Relaxed structures from a DFT study of an adlayer of cod on Si-terminated PtSi(011) (axes b < a < c)

They can include metastable forms and reference structures, such as a clean host or a free molecule. Learned potentials proposed many of the starting structures, and made any amorphous part.

A slab (C48H72Pt48Si48), relaxed in rev-vdW-DF2 with the first 48 atoms held:
216
Lattice="13.2958 0 0 -5.9615 11.8844 0 0 0 27.5" pbc="T T F"
Si 6.135 1.099 6
Si 12.101 1.52 6
Si 1.321 4.07 6
Si 7.286 4.491 6
Si -3.494 7.041 6
Si 2.472 7.462 6
Si 4.988 10.012 6
Si -2.342 10.433 6
Pt 3.877 0.831 6.859
Pt 8.06 2.352 6.859
Pt -0.938 3.802 6.859
Pt 3.245 5.323 6.859
Pt 7.544 6.773 6.859
Pt -1.569 8.294 6.859
Pt 2.729 9.744 6.859
Pt 6.912 11.265 6.859
Pt 10.164 0.376 7.21
Pt 1.167 1.826 7.21
Pt 5.35 3.347 7.21
Pt 9.648 4.797 7.21
Pt 0.535 6.318 7.21
Pt 4.834 7.768 7.21
Pt -4.279 9.289 7.21
Pt 0.019 10.739 7.21
Si 7.906 0.108 8.069
Si 10.422 2.658 8.069
Si 3.091 3.079 8.069
Si 5.607 5.629 8.069
Si -1.723 6.051 8.069
Si 0.793 8.601 8.069
Si 6.758 9.022 8.069
Si -4.021 11.572 8.069
Si 4.608 0.151 9.099
Si 7.124 2.701 9.099
Si -0.206 3.122 9.099
Si 2.31 5.672 9.099
Si 8.275 6.093 9.099
Si -2.505 8.643 9.099
Si 3.461 9.065 9.099
Si 5.977 11.615 9.099
Pt 0.567 0.984 9.958
Pt 4.866 2.433 9.958
Pt 9.049 3.955 9.958
Pt 0.051 5.405 9.958
Pt 4.234 6.926 9.958
Pt 8.533 8.376 9.958
Pt -0.58 9.897 9.958
Pt 3.719 11.347 9.958
Pt 2.128 3.435 10.194
Pt 6.921 0.451 10.262
Pt 11.213 2.001 10.263
Pt 6.358 4.918 10.269
Pt -2.687 6.365 10.271
Pt 1.568 7.913 10.253
Pt -3.276 10.873 10.283
Pt 5.782 9.344 10.356
Si 8.929 1.675 10.989
Si 4.098 4.624 11.043
Si -0.694 7.595 10.995
Si 2.877 1.28 11.137
Si 1.671 10.216 11.109
Si 7.77 10.56 11.085
Si 6.534 7.204 11.157
Si -1.951 4.252 11.295
Si -0.482 1.337 12.226
Si 5.38 1.592 12.318
Si 8.01 4.174 12.299
Si 0.599 4.665 12.328
Si 3.223 7.24 12.274
Si 9.096 7.558 12.27
Si -1.684 10.126 12.331
Si 4.333 10.562 12.27
Pt 10.515 1.025 12.877
Pt 1.546 2.521 12.865
Pt 7.685 1.868 12.973
Pt 5.654 3.943 13.039
Pt 0.871 6.978 12.979
Pt -1.93 7.777 12.972
Pt 2.971 4.941 13.117
Pt 9.985 5.233 13.128
Pt -4.014 9.912 13.066
Pt 0.255 11.261 13.133
Pt 2.356 9.452 13.239
Pt 6.632 10.886 13.15
Pt 5.133 8.463 13.286
Pt 3.492 0.467 13.446
Pt 7.265 6.372 13.357
Pt -1.15 3.446 13.669
Si 1.086 0.415 14.039
Si 3.758 2.824 14.125
Si 4.923 6.085 14.074
Si 7.46 8.724 14.139
Si 2.667 11.827 14.052
Si 9.713 2.883 14.211
Si 0.022 8.917 14.182
Si -1.008 5.91 14.257
H 3.244 8.373 15.193
H 9.177 6.53 15.281
C 4.332 8.255 15.36
C 8.1 6.563 15.486
H 5.091 0.454 15.601
C 4.019 0.69 15.631
C -0.296 2.583 15.572
H -1.897 8.568 15.635
C 0.37 1.19 15.677
H 1.488 3.822 15.693
H 4.475 10.326 15.729
C 4.527 6.805 15.798
C 8.917 0.575 15.864
C 8.989 2.131 15.938
C 3.868 2.183 15.931
C 7.739 7.987 15.886
C -0.846 8.321 15.875
H 6.842 0.037 16.044
H 7.961 2.537 15.966
H 6.879 4.815 15.967
C -0.747 6.774 16.007
H -1.242 2.51 16.111
H -3.716 11.428 16.126
H 9.88 0.193 16.234
H 11.768 0.322 16.17
H 1.314 1.345 16.22
H 2.855 2.393 16.304
C 0.556 3.642 16.258
H 0.031 4.596 16.251
H 3.074 5.262 16.315
H 0.285 6.526 16.314
H 5.479 6.697 16.332
H 6.727 7.972 16.3
C 4.766 9.404 16.251
H 7.124 11.066 16.284
H 8.556 4.707 16.444
C 7.701 5.398 16.41
H 5.849 9.478 16.375
H -2.232 10.582 16.361
C 12.812 0.226 16.508
H 2.002 10.677 16.547
C -2.694 11.567 16.497
H 2.506 6.891 16.567
H -4.668 9.809 16.602
C 1.816 11.762 16.612
H 5.885 2.418 16.673
H 4.941 3.898 16.655
C 3.397 6.254 16.68
H -2.768 6.383 16.706
H -3.618 8.418 16.782
C 4.881 2.82 16.891
H 10.154 3.665 16.929
H -1.649 5.053 16.939
C 8.63 8.745 16.883
H -0.328 10.151 16.889
C -1.734 6.15 17.01
C 9.803 2.642 17.143
H 1.532 8.448 17.12
H 10.713 2.038 17.225
C -0.488 9.097 17.161
H 3.027 9.249 17.49
C 4.094 9.419 17.64
C 0.907 3.314 17.731
H 1.651 2.507 17.756
H 6.508 6.544 17.82
H -1.351 9.107 17.847
C 7.27 5.752 17.852
C 0.764 8.635 17.894
C 3.094 0.018 17.998
C 7.471 0.286 18.047
C 12.91 0.379 18.047
H 7.045 1.299 17.997
H 4.176 10.454 18.011
H 2.481 0.929 18.058
H 1.397 4.204 18.162
H 4.517 5.261 18.199
C 3.793 6.088 18.151
H 0.643 0.124 18.338
H 6.761 4.859 18.256
C 4.567 2.7 18.41
C 8.174 8.65 18.36
H 7.072 8.687 18.38
H -3.482 11.092 18.423
H 0.688 11.53 18.391
H 8.096 2.992 18.456
C -1.59 6.533 18.5
H 1.159 9.484 18.479
H 6.319 11.469 18.486
C 9.151 2.676 18.553
C -0.244 2.907 18.596
H 3.507 2.968 18.562
C -0.773 1.68 18.711
H 2.922 5.709 18.717
H -2.068 7.507 18.661
C 4.594 8.514 18.733
C 8.316 6.171 18.836
C 0.755 7.457 18.82
C 4.277 0.218 18.883
H 5.143 3.481 18.932
C 4.423 7.199 18.943
H -4.78 9.547 18.899
C 8.545 0.296 19.079
C 4.879 1.394 19.092
H 9.659 3.472 19.119
H -2.199 5.82 19.075
C -0.203 6.558 19.071
C 8.669 7.436 19.094
H -0.709 3.699 19.194
C 9.251 1.4 19.345
H 11.697 1.585 19.414
H 8.791 5.376 19.418
H 1.694 7.355 19.373
H -1.322 11.228 19.436
H 5.143 9.035 19.526
H 2.728 11.287 19.695
H 5.704 1.422 19.809
H 0.036 5.779 19.804
H 4.864 6.822 19.875
H 9.411 7.613 19.877
H 9.947 1.387 20.188

A slab (C48H72Pt48Si48), relaxed in rev-vdW-DF2 with the first 48 atoms held:
216
Lattice="13.2958 0 0 -5.9615 11.8844 0 0 0 27.5" pbc="T T F"
Si 6.135 1.099 6
Si 12.101 1.52 6
Si 1.321 4.07 6
Si 7.286 4.491 6
Si -3.494 7.041 6
Si 2.472 7.462 6
Si 4.988 10.012 6
Si -2.342 10.433 6
Pt 3.877 0.831 6.859
Pt 8.06 2.352 6.859
Pt -0.938 3.802 6.859
Pt 3.245 5.323 6.859
Pt 7.544 6.773 6.859
Pt -1.569 8.294 6.859
Pt 2.729 9.744 6.859
Pt 6.912 11.265 6.859
Pt 10.164 0.376 7.21
Pt 1.167 1.826 7.21
Pt 5.35 3.347 7.21
Pt 9.648 4.797 7.21
Pt 0.535 6.318 7.21
Pt 4.834 7.768 7.21
Pt -4.279 9.289 7.21
Pt 0.019 10.739 7.21
Si 7.906 0.108 8.069
Si 10.422 2.658 8.069
Si 3.091 3.079 8.069
Si 5.607 5.629 8.069
Si -1.723 6.051 8.069
Si 0.793 8.601 8.069
Si 6.758 9.022 8.069
Si -4.021 11.572 8.069
Si 4.608 0.151 9.099
Si 7.124 2.701 9.099
Si -0.206 3.122 9.099
Si 2.31 5.672 9.099
Si 8.275 6.093 9.099
Si -2.505 8.643 9.099
Si 3.461 9.065 9.099
Si 5.977 11.615 9.099
Pt 0.567 0.984 9.958
Pt 4.866 2.433 9.958
Pt 9.049 3.955 9.958
Pt 0.051 5.405 9.958
Pt 4.234 6.926 9.958
Pt 8.533 8.376 9.958
Pt -0.58 9.897 9.958
Pt 3.719 11.347 9.958
Pt 11.205 1.978 10.229
Pt 1.574 7.915 10.236
Pt 6.924 0.454 10.273
Pt 2.116 3.403 10.349
Pt 6.355 4.917 10.258
Pt -2.701 6.391 10.278
Pt -3.275 10.862 10.266
Pt 5.787 9.338 10.363
Si 8.939 1.665 10.99
Si -0.687 7.602 10.995
Si -1.978 4.272 11.134
Si 4.107 4.619 11.066
Si 1.686 10.215 11.103
Si 7.775 10.559 11.077
Si 2.873 1.263 11.156
Si 6.55 7.195 11.165
Si -0.397 1.284 12.256
Si 5.435 1.598 12.277
Si 8.038 4.174 12.302
Si 0.693 4.659 12.286
Si 3.279 7.217 12.265
Si 9.122 7.566 12.269
Si -1.627 10.124 12.308
Si 4.377 10.567 12.268
Pt 10.573 1.035 12.877
Pt 0.94 6.984 12.917
Pt 7.728 1.861 12.989
Pt 5.702 3.937 13.029
Pt -1.898 7.805 12.986
Pt -3.96 9.897 13.055
Pt 0.319 11.248 13.118
Pt 3.022 4.927 13.166
Pt 9.968 5.294 13.151
Pt 2.418 9.456 13.219
Pt 6.665 10.858 13.173
Pt 1.462 2.533 13.274
Pt -1.252 3.519 13.262
Pt 5.145 8.425 13.311
Pt 3.571 0.458 13.38
Pt 7.316 6.395 13.378
Si 1.248 0.181 14.093
Si 3.841 2.781 14.146
Si 5.013 6.041 14.098
Si 2.726 11.831 14.064
Si 9.709 2.887 14.183
Si -0.965 5.929 14.163
Si 7.483 8.737 14.181
Si 0.092 8.889 14.158
H 3.172 7.942 15.05
H -0.513 2.45 15.213
H 9.219 6.61 15.322
C 4.223 8.079 15.347
H 5.326 0.457 15.389
C 0.58 2.368 15.356
C 4.255 0.621 15.543
C 8.138 6.615 15.519
H 4.69 10.163 15.626
C 0.834 0.938 15.807
H 1.994 3.967 15.81
C 4.655 6.712 15.842
H -1.679 8.491 15.797
C 9.018 0.582 15.877
C 4.075 2.092 15.924
C -0.535 6.668 15.949
C 7.771 8.037 15.94
C -0.611 8.224 15.894
C 9.137 2.135 15.952
H 0.324 4.364 16.044
H 6.878 4.899 16.006
H -3.213 11.007 16.026
H 6.906 0.291 16.147
H 8.123 2.553 16.085
H 9.967 0.151 16.234
C 1.053 3.559 16.195
H 0.512 6.382 16.154
C 4.277 9.335 16.22
H 12.054 0.626 16.312
H 1.789 0.888 16.335
H 8.582 4.684 16.306
H 5.637 6.748 16.326
H 6.753 8.057 16.348
H 3.081 2.252 16.358
C 7.765 5.416 16.4
H 3.227 9.608 16.398
H -1.595 10.556 16.403
C -2.281 11.405 16.443
H 3.562 4.96 16.484
H 1.916 10.762 16.465
H 7.082 11.081 16.465
H 5.239 3.768 16.624
H 2.653 6.441 16.618
C 1.879 11.85 16.633
C 13.04 0.282 16.663
H 6.104 2.248 16.665
H -2.51 6.201 16.712
H -3.551 8.512 16.712
H -4.686 9.852 16.728
C 3.658 6.021 16.771
H 0.127 10.006 16.85
C 5.121 2.7 16.873
H 10.223 3.727 16.919
C 8.693 8.771 16.927
H 11.05 2.188 16.974
H -1.314 4.931 16.951
C -1.455 6.024 16.994
H 1.923 8.161 17.017
C 10.057 2.647 17.075
C -0.074 8.967 17.145
H 6.082 9.418 17.404
C 4.993 9.417 17.566
C 1.253 3.312 17.698
H 1.969 2.487 17.826
C 1.199 8.444 17.801
H 2.727 0.778 17.914
C 7.489 5.698 17.893
H -0.866 9.041 17.907
H 4.794 10.45 17.902
C -2.592 11.77 17.912
H 6.727 6.49 17.97
C 7.683 0.235 18.125
H 1.743 4.215 18.1
C -0.129 0.466 18.197
H 7.296 1.26 18.233
C 4.043 6.031 18.249
H 7.029 4.782 18.306
H 1.693 9.283 18.325
H -3.213 10.95 18.31
C 4.81 2.628 18.395
H 4.921 5.374 18.373
C 8.391 8.556 18.436
H 0.887 0.171 18.5
C 9.579 2.493 18.548
C 0.063 3.014 18.542
C -1.296 6.473 18.46
H 0.927 11.46 18.495
H 8.527 2.831 18.6
H 3.773 2.966 18.552
H -1.754 7.465 18.562
H 7.301 8.527 18.587
H 6.538 11.611 18.669
C -0.471 1.813 18.779
H 3.247 5.509 18.809
C 8.641 6.072 18.768
C 1.091 7.33 18.795
C 4.716 8.551 18.768
C 4.475 0.14 18.883
H 5.435 3.386 18.892
C 8.887 0.107 18.983
C 4.366 7.278 19.025
C 9.005 7.329 19.044
H -4.549 9.439 18.991
C 5.048 1.326 19.117
H 10.162 3.214 19.144
H -0.384 3.863 19.068
H -1.925 5.804 19.066
C 0.08 6.495 19.06
C 9.714 1.136 19.189
H 9.185 5.251 19.245
H 1.989 7.219 19.407
H 12.02 1.805 19.507
H 3.102 11.044 19.504
H -1.158 11.17 19.486
H -3.473 7.493 19.749
H 4.932 9.117 19.685
H 10.526 0.989 19.902
H 5.806 1.364 19.905
H 0.259 5.771 19.863
H 4.363 7.049 20.1

A slab (C48H72Pt48Si48), relaxed in rev-vdW-DF2 with the first 48 atoms held:
216
Lattice="13.2958 0 0 -5.9615 11.8844 0 0 0 27.5" pbc="T T F"
Si 6.135 1.099 6
Si 12.101 1.52 6
Si 1.321 4.07 6
Si 7.286 4.491 6
Si -3.494 7.041 6
Si 2.472 7.462 6
Si 4.988 10.012 6
Si -2.342 10.433 6
Pt 3.877 0.831 6.859
Pt 8.06 2.352 6.859
Pt -0.938 3.802 6.859
Pt 3.245 5.323 6.859
Pt 7.544 6.773 6.859
Pt -1.569 8.294 6.859
Pt 2.729 9.744 6.859
Pt 6.912 11.265 6.859
Pt 10.164 0.376 7.21
Pt 1.167 1.826 7.21
Pt 5.35 3.347 7.21
Pt 9.648 4.797 7.21
Pt 0.535 6.318 7.21
Pt 4.834 7.768 7.21
Pt -4.279 9.289 7.21
Pt 0.019 10.739 7.21
Si 7.906 0.108 8.069
Si 10.422 2.658 8.069
Si 3.091 3.079 8.069
Si 5.607 5.629 8.069
Si -1.723 6.051 8.069
Si 0.793 8.601 8.069
Si 6.758 9.022 8.069
Si -4.021 11.572 8.069
Si 4.608 0.151 9.099
Si 7.124 2.701 9.099
Si -0.206 3.122 9.099
Si 2.31 5.672 9.099
Si 8.275 6.093 9.099
Si -2.505 8.643 9.099
Si 3.461 9.065 9.099
Si 5.977 11.615 9.099
Pt 0.567 0.984 9.958
Pt 4.866 2.433 9.958
Pt 9.049 3.955 9.958
Pt 0.051 5.405 9.958
Pt 4.234 6.926 9.958
Pt 8.533 8.376 9.958
Pt -0.58 9.897 9.958
Pt 3.719 11.347 9.958
Pt 11.205 1.978 10.229
Pt 1.574 7.915 10.236
Pt 6.924 0.454 10.273
Pt 2.115 3.402 10.349
Pt 6.355 4.916 10.258
Pt -2.701 6.391 10.278
Pt -3.275 10.862 10.266
Pt 5.786 9.338 10.363
Si 8.939 1.665 10.989
Si -0.687 7.601 10.994
Si -1.978 4.271 11.135
Si 4.107 4.618 11.065
Si 1.687 10.214 11.103
Si 7.776 10.559 11.076
Si 2.873 1.263 11.156
Si 6.551 7.195 11.165
Si -0.396 1.28 12.255
Si 5.436 1.594 12.277
Si 8.039 4.17 12.302
Si 0.693 4.654 12.286
Si 3.28 7.213 12.266
Si 9.123 7.563 12.268
Si -1.626 10.121 12.307
Si 4.377 10.563 12.268
Pt 10.573 1.031 12.876
Pt 0.94 6.979 12.915
Pt 7.729 1.857 12.99
Pt 5.703 3.933 13.028
Pt -1.897 7.801 12.986
Pt -3.959 9.892 13.054
Pt 0.32 11.244 13.117
Pt 3.023 4.923 13.165
Pt 9.969 5.29 13.15
Pt 2.419 9.45 13.218
Pt 6.666 10.853 13.172
Pt 1.462 2.527 13.275
Pt -1.252 3.514 13.261
Pt 5.146 8.421 13.314
Pt 3.572 0.453 13.379
Pt 7.317 6.391 13.376
Si 1.249 0.175 14.091
Si 3.841 2.776 14.147
Si 5.013 6.037 14.095
Si 2.727 11.824 14.062
Si 9.71 2.88 14.185
Si -0.964 5.923 14.16
Si 7.485 8.731 14.182
Si 0.094 8.883 14.158
H 3.174 7.94 15.055
H -0.514 2.439 15.212
H 9.222 6.601 15.319
H 5.325 0.448 15.388
C 0.579 2.358 15.355
C 4.226 8.072 15.351
C 4.255 0.612 15.542
C 8.14 6.606 15.516
H 4.706 10.153 15.641
C 0.834 0.928 15.806
H 1.991 3.957 15.813
C 4.657 6.703 15.84
H -1.678 8.482 15.798
C 9.019 0.57 15.875
C 4.075 2.083 15.924
C -0.533 6.658 15.946
C 7.774 8.026 15.94
C -0.609 8.215 15.894
C 9.138 2.123 15.954
H 0.321 4.353 16.047
H 6.877 4.89 15.999
H -3.213 10.996 16.022
H 6.906 0.28 16.142
H 8.123 2.54 16.088
H 0.515 6.372 16.149
H 9.967 0.138 16.233
C 1.05 3.548 16.197
C 4.287 9.325 16.229
H 12.054 0.614 16.309
H 1.789 0.878 16.334
H 8.582 4.67 16.291
H 5.639 6.737 16.325
H 6.755 8.045 16.348
H 3.081 2.243 16.359
C 7.767 5.403 16.392
H 3.239 9.603 16.408
H -1.593 10.546 16.399
C -2.281 11.395 16.44
H 3.559 4.95 16.471
H 1.914 10.749 16.455
H 7.082 11.068 16.458
H 5.24 3.757 16.63
H 2.656 6.434 16.622
C 1.878 11.836 16.628
C 13.04 0.269 16.66
H 6.104 2.236 16.667
H -2.507 6.197 16.716
H -3.549 8.503 16.71
H -4.687 9.839 16.735
C 3.66 6.008 16.766
C 5.121 2.688 16.876
H 10.22 3.712 16.929
H -1.316 4.92 16.943
C 8.695 8.758 16.928
H 0.124 9.996 16.855
H 11.05 2.175 16.976
C -1.452 6.013 16.991
H 1.926 8.157 17.008
C 10.056 2.632 17.08
C -0.072 8.955 17.146
H 6.091 9.399 17.416
C 5.001 9.395 17.577
C 1.25 3.297 17.699
H 1.966 2.473 17.826
C 1.203 8.433 17.796
H 2.727 0.764 17.914
C 7.498 5.677 17.888
H -0.864 9.024 17.909
H 4.801 10.426 17.921
C -2.593 11.756 17.91
H 6.735 6.468 17.972
C 7.681 0.215 18.121
H 1.738 4.199 18.103
C -0.13 0.448 18.194
H 7.295 1.239 18.233
C 4.051 6.005 18.243
H 7.042 4.759 18.298
H 1.696 9.271 18.323
H -3.213 10.936 18.306
C 4.809 2.611 18.397
H 4.931 5.348 18.356
C 8.398 8.534 18.438
H 0.887 0.153 18.495
C 0.059 2.996 18.542
C -1.283 6.454 18.459
H 0.924 11.44 18.488
C 9.578 2.47 18.552
H 8.526 2.807 18.605
H 3.771 2.948 18.555
H -1.74 7.446 18.569
H 7.308 8.501 18.59
H 6.538 11.591 18.664
C -0.472 1.793 18.778
H 3.259 5.477 18.802
C 8.653 6.05 18.759
C 1.104 7.313 18.784
C 4.726 8.521 18.774
C 4.475 0.123 18.881
H 5.433 3.37 18.897
C 8.885 0.082 18.978
C 4.377 7.247 19.026
C 9.017 7.307 19.038
H -4.544 9.416 18.996
C 5.048 1.308 19.116
H -0.389 3.843 19.07
H -1.909 5.783 19.066
C 0.097 6.473 19.051
C 9.713 1.11 19.187
H 10.16 3.188 19.152
H 9.201 5.227 19.23
H 2.006 7.2 19.39
H 12.018 1.784 19.506
H 3.099 11.017 19.495
H -1.159 11.151 19.482
H -3.46 7.469 19.741
H 4.943 9.082 19.694
H 0.281 5.745 19.847
H 10.526 0.959 19.898
H 5.808 1.345 19.904
H 4.376 7.012 20.099

A slab (C56H84Pt48Si48), relaxed in rev-vdW-DF2 with the first 48 atoms held:
236
Lattice="13.2958 0 0 -5.9615 11.8844 0 0 0 27.5" pbc="T T F"
Si 6.135 1.099 6
Si 12.101 1.52 6
Si 1.321 4.07 6
Si 7.286 4.491 6
Si -3.494 7.041 6
Si 2.472 7.462 6
Si 4.988 10.012 6
Si -2.342 10.433 6
Pt 3.877 0.831 6.859
Pt 8.06 2.352 6.859
Pt -0.938 3.802 6.859
Pt 3.245 5.323 6.859
Pt 7.544 6.773 6.859
Pt -1.569 8.294 6.859
Pt 2.729 9.744 6.859
Pt 6.912 11.265 6.859
Pt 10.164 0.376 7.21
Pt 1.167 1.826 7.21
Pt 5.35 3.347 7.21
Pt 9.648 4.797 7.21
Pt 0.535 6.318 7.21
Pt 4.834 7.768 7.21
Pt -4.279 9.289 7.21
Pt 0.019 10.739 7.21
Si 7.906 0.108 8.069
Si 10.422 2.658 8.069
Si 3.091 3.079 8.069
Si 5.607 5.629 8.069
Si -1.723 6.051 8.069
Si 0.793 8.601 8.069
Si 6.758 9.022 8.069
Si -4.021 11.572 8.069
Si 4.608 0.151 9.099
Si 7.124 2.701 9.099
Si -0.206 3.122 9.099
Si 2.31 5.672 9.099
Si 8.275 6.093 9.099
Si -2.505 8.643 9.099
Si 3.461 9.065 9.099
Si 5.977 11.615 9.099
Pt 0.567 0.984 9.958
Pt 4.866 2.433 9.958
Pt 9.049 3.955 9.958
Pt 0.051 5.405 9.958
Pt 4.234 6.926 9.958
Pt 8.533 8.376 9.958
Pt -0.58 9.897 9.958
Pt 3.719 11.347 9.958
Pt 6.939 0.457 10.239
Pt 5.803 9.379 10.189
Pt 11.194 1.964 10.283
Pt 2.128 3.433 10.27
Pt 6.364 4.939 10.264
Pt -2.685 6.409 10.3
Pt 1.515 7.901 10.336
Pt -3.251 10.865 10.297
Si 8.944 1.656 10.995
Si 7.79 10.541 11.035
Si 2.848 1.293 11.1
Si -1.957 4.276 11.138
Si 4.078 4.665 11.073
Si 6.543 7.219 11.127
Si 1.713 10.2 11.128
Si -0.739 7.589 11.247
Si -0.472 1.274 12.231
Si 4.282 10.548 12.246
Si 5.497 1.515 12.26
Si 8.055 4.184 12.278
Si 0.621 4.64 12.342
Si 3.177 7.067 12.312
Si 9.138 7.53 12.317
Si -1.57 10.156 12.323
Pt 5.686 3.822 12.847
Pt 5.181 8.363 12.783
Pt 10.517 0.927 13.033
Pt 7.84 1.904 13.01
Pt 0.571 11.322 13.013
Pt 1.495 2.432 13.081
Pt 9.991 5.364 13.085
Pt -4.024 9.817 13.122
Pt 6.638 10.839 13.076
Pt 3.554 0.406 13.222
Pt 2.948 4.858 13.174
Pt 0.731 6.883 13.22
Pt 2.487 9.154 13.223
Pt -1.281 3.421 13.265
Pt 7.15 6.344 13.332
Pt -1.882 7.983 13.505
Si 1.258 0.179 13.963
Si 3.787 2.741 14.127
Si 7.199 8.697 14.107
Si 0.196 9.229 14.079
Si 9.784 2.958 14.2
Si -1.171 5.759 14.353
Si 8.749 0.018 14.461
Si 5.026 5.334 14.544
H 4.59 8.948 14.918
H 12.353 0.789 15.065
H 8.997 7.189 15.157
C 3.523 9.076 15.152
H 7.562 4.678 15.418
C 7.992 6.792 15.355
H -1.095 10.721 15.544
C 3.367 10.474 15.649
C -0.633 9.733 15.726
H 6.514 2.077 15.775
H 0.724 2.787 15.818
H 2.196 7.479 15.754
C -1.704 8.684 15.751
C -0.245 0.923 15.899
H 9.17 5.125 15.894
H 6.034 7.534 15.885
C 7.084 7.891 15.893
H 6.438 0.371 16.026
C 8.459 1.178 15.981
C 9.156 2.542 16.019
H -0.994 2.826 15.984
C 3.875 3.191 16.018
H 2.902 3.716 16.041
C 8.119 5.425 15.996
H 3.882 7.123 15.965
H -3.324 10.036 16.05
H 7.374 10.746 16.016
C 3.138 7.933 16.093
H 10.807 0.056 16.24
H 8.374 3.281 16.195
H -1.313 7.761 16.156
H 5.429 10.313 16.159
H 5.927 3.813 16.346
C 4.93 4.27 16.314
C -0.935 5.541 16.338
H -3.707 8.339 16.34
H 2.474 10.516 16.277
C 6.99 1.265 16.354
C -0.107 2.307 16.377
H -0.767 4.464 16.37
C -2.942 9.102 16.494
C 4.571 10.909 16.492
C -5.668 11.707 16.461
H 2.841 1.442 16.562
C 0.315 6.202 16.643
H 1.113 9.006 16.624
H 0.32 7.286 16.738
H 0.914 10.739 16.744
H 8.926 0.596 16.781
H 4.533 1.28 16.878
H 1.447 4.446 16.931
H 2.365 5.935 16.941
C 0.39 9.786 16.853
C 3.709 1.995 16.964
H 10.798 3.465 17.117
H 8.208 9.257 17.146
H 10.779 1.719 17.203
C 10.128 2.604 17.207
H 10.395 5.202 17.154
C 7.306 8.658 17.204
H 6.474 9.371 17.247
C 1.43 5.487 17.274
H -2.45 6.865 17.258
C 7.593 5.362 17.416
C -2.052 5.856 17.359
H 6.673 5.95 17.401
H 4.758 6.152 17.409
H 7.287 4.329 17.623
C 4.59 5.082 17.605
C 2.966 8.309 17.589
H 2.514 9.301 17.613
H -4.073 10.937 17.558
H 3.516 4.992 17.699
C -4.829 11.705 17.678
H 1.673 0.758 17.754
C 6.78 1.515 17.864
C 0.099 2.595 17.873
H 6.772 2.601 18.029
H -0.137 3.654 17.971
H 2.215 7.639 18.023
C 4.393 10.852 18.029
H 5.777 1.186 18.131
H 1.167 2.543 18.084
C -2.79 9.225 18.053
H 3.351 11.13 18.237
C 0.063 9.629 18.342
H -2.207 8.356 18.386
C 3.395 2.347 18.452
H 2.816 3.278 18.459
H 8.584 3.396 18.485
C 8.456 5.834 18.522
H -0.314 8.614 18.501
H -3.787 9.072 18.482
H 4.989 11.665 18.463
C 9.428 2.711 18.593
C 7.255 7.973 18.589
C 4.087 8.418 18.561
H 6.3 7.434 18.654
C -2.211 10.443 18.71
H 2.723 1.572 18.85
C -1.623 5.611 18.837
C 4.684 9.594 18.787
C 7.724 0.911 18.855
H -1.183 4.608 18.916
H 9.162 5.133 18.948
C 1.429 5.475 18.871
H 1.017 9.683 18.893
C -0.901 10.609 18.893
H 7.078 10.568 18.88
C -0.631 1.909 18.995
C 8.339 7.054 19.04
C -5.579 11.452 18.991
C 5.14 4.889 19.052
C 8.897 1.454 19.201
H 1.074 4.49 19.209
H 6.13 5.344 19.172
H 2.47 5.547 19.213
H 4.317 7.564 19.202
H -2.889 11.174 19.153
H 10.126 3.182 19.301
H 7.176 8.776 19.333
H 1.469 11.859 19.339
H -2.538 5.575 19.442
C 12.832 0.683 19.503
C 4.477 2.472 19.484
H 11.976 2.553 19.549
C -0.717 6.597 19.514
H -0.539 11.464 19.465
C 0.619 6.529 19.561
H 5.393 9.669 19.615
C 5.192 3.565 19.746
H 4.492 5.543 19.675
H -4.846 11.175 19.775
H 9.518 0.951 19.949
H 8.977 7.361 19.875
H 4.662 1.586 20.101
H 1.163 7.296 20.121
H -1.209 7.408 20.061
H 12.262 0.437 20.407
H 5.919 3.513 20.566
